Relaxed crystal structures

Tb4MgNi (F-43m), relaxed in r2SCAN:
{"group": "F-43m", "cell": {"a": 13.615}, "sites": [["Tb", "24g", 0.5643, 0.25, 0.25], ["Tb", "24f", 0.1878, 0, 0], ["Tb", "16e", 0.3459, 0.3459, 0.3459], ["Ni", "16e", 0.1419, 0.1419, 0.1419], ["Mg", "16e", 0.5791, 0.5791, 0.5791]]}

La4MgNi (F-43m), relaxed in r2SCAN:
{"group": "F-43m", "cell": {"a": 14.288}, "sites": [["La", "24g", 0.5619, 0.25, 0.25], ["La", "24f", 0.1901, 0, 0], ["La", "16e", 0.3446, 0.3446, 0.3446], ["Ni", "16e", 0.1421, 0.1421, 0.1421], ["Mg", "16e", 0.5777, 0.5777, 0.5777]]}

La4MgNi (F-43m), relaxed in PBEsol:
{"group": "F-43m", "cell": {"a": 14.019}, "sites": [["La", "24g", 0.5614, 0.25, 0.25], ["La", "24f", 0.1909, 0, 0], ["La", "16e", 0.3446, 0.3446, 0.3446], ["Ni", "16e", 0.1419, 0.1419, 0.1419], ["Mg", "16e", 0.5785, 0.5785, 0.5785]]}

LiBa4Ni (F-43m), relaxed in r2SCAN:
{"group": "F-43m", "cell": {"a": 15.998}, "sites": [["Ba", "24g", 0.5569, 0.25, 0.25], ["Ba", "24f", 0.1872, 0, 0], ["Ba", "16e", 0.3412, 0.3412, 0.3412], ["Ni", "16e", 0.1402, 0.1402, 0.1402], ["Li", "16e", 0.5727, 0.5727, 0.5727]]}

La4NiCd (F-43m), relaxed in r2SCAN:
{"group": "F-43m", "cell": {"a": 14.161}, "sites": [["La", "24g", 0.5616, 0.25, 0.25], ["La", "24f", 0.1924, 0, 0], ["La", "16e", 0.3469, 0.3469, 0.3469], ["Ni", "16e", 0.1419, 0.1419, 0.1419], ["Cd", "16e", 0.5779, 0.5779, 0.5779]]}

La4NiAl (F-43m), relaxed in r2SCAN:
{"group": "F-43m", "cell": {"a": 14.001}, "sites": [["La", "24g", 0.5639, 0.25, 0.25], ["La", "24f", 0.1981, 0, 0], ["La", "16e", 0.3493, 0.3493, 0.3493], ["Ni", "16e", 0.141, 0.141, 0.141], ["Al", "16e", 0.5726, 0.5726, 0.5726]]}

SrNiCu4 (Cmmm), relaxed in r2SCAN:
{"group": "Cmmm", "cell": {"a": 5.209, "b": 8.856, "c": 3.959}, "sites": [["Sr", "2a", 0, 0, 0], ["Ni", "2c", 0.5, 0, 0.5], ["Cu", "4i", 0, 0.3406, 0], ["Cu", "4f", 0.25, 0.25, 0.5]]}

LiLa4Ni (F-43m), relaxed in r2SCAN:
{"group": "F-43m", "cell": {"a": 14.254}, "sites": [["La", "24g", 0.5618, 0.25, 0.25], ["La", "24f", 0.1886, 0, 0], ["La", "16e", 0.3438, 0.3438, 0.3438], ["Ni", "16e", 0.1425, 0.1425, 0.1425], ["Li", "16e", 0.5769, 0.5769, 0.5769]]}

LiSm4Ni (F-43m), relaxed in r2SCAN:
{"group": "F-43m", "cell": {"a": 13.78}, "sites": [["Sm", "24g", 0.564, 0.25, 0.25], ["Sm", "24f", 0.1859, 0, 0], ["Sm", "16e", 0.3454, 0.3454, 0.3454], ["Ni", "16e", 0.1427, 0.1427, 0.1427], ["Li", "16e", 0.5777, 0.5777, 0.5777]]}

La4NiAg (F-43m), relaxed in r2SCAN:
{"group": "F-43m", "cell": {"a": 14.028}, "sites": [["La", "24g", 0.5616, 0.25, 0.25], ["La", "24f", 0.1934, 0, 0], ["La", "16e", 0.3491, 0.3491, 0.3491], ["Ni", "16e", 0.1421, 0.1421, 0.1421], ["Ag", "16e", 0.5788, 0.5788, 0.5788]]}

LiTb4Ni (F-43m), relaxed in r2SCAN:
{"group": "F-43m", "cell": {"a": 13.543}, "sites": [["Tb", "24g", 0.5641, 0.25, 0.25], ["Tb", "24f", 0.1854, 0, 0], ["Tb", "16e", 0.345, 0.345, 0.345], ["Ni", "16e", 0.1425, 0.1425, 0.1425], ["Li", "16e", 0.5773, 0.5773, 0.5773]]}

Ca4MgNi (F-43m), relaxed in r2SCAN:
{"group": "F-43m", "cell": {"a": 14.349}, "sites": [["Ca", "24g", 0.5555, 0.25, 0.25], ["Ca", "24f", 0.1905, 0, 0], ["Ca", "16e", 0.3428, 0.3428, 0.3428], ["Ni", "16e", 0.1386, 0.1386, 0.1386], ["Mg", "16e", 0.5772, 0.5772, 0.5772]]}

LiTb4Ni (Cmc21), relaxed in r2SCAN:
{"group": "Cmc2_1", "cell": {"a": 3.642, "b": 12.441, "c": 13.858}, "sites": [["Li", "4a", 0, 0.1671, 0.046], ["Tb", "4a", 0, 0.4727, 0.1267], ["Tb", "4a", 0, 0.7373, 0.225], ["Tb", "4a", 0, 0.4357, 0.3691], ["Tb", "4a", 0, 0.1599, 0.4326], ["Ni", "4a", 0, 0.0558, 0.2555]]}

LiTb4Ni (P4/mcc), relaxed in r2SCAN:
{"group": "P4/mcc", "cell": {"a": 7.26, "c": 6.005}, "sites": [["Tb", "8m", 0.3105, 0.1372, 0], ["Ni", "2a", 0, 0, 0.25], ["Li", "2c", 0.5, 0.5, 0.25]]}
